Relaxed crystal structures

BiMnO3 (Pc), relaxed in r2SCAN+U+rVV10:
{"group": "Pc", "cell": {"a": 3.994, "b": 5.545, "c": 5.629, "beta": 91.3}, "sites": [["Bi", "2a", 0, 0.7727, 0.075], ["Mn", "2a", 0.5752, 0.2573, 0.0043], ["O", "2a", 0.0842, 0.2502, 0.9741], ["O", "2a", 0.6281, 0.0195, 0.2647], ["O", "2a", 0.5943, 0.5458, 0.2038]]}
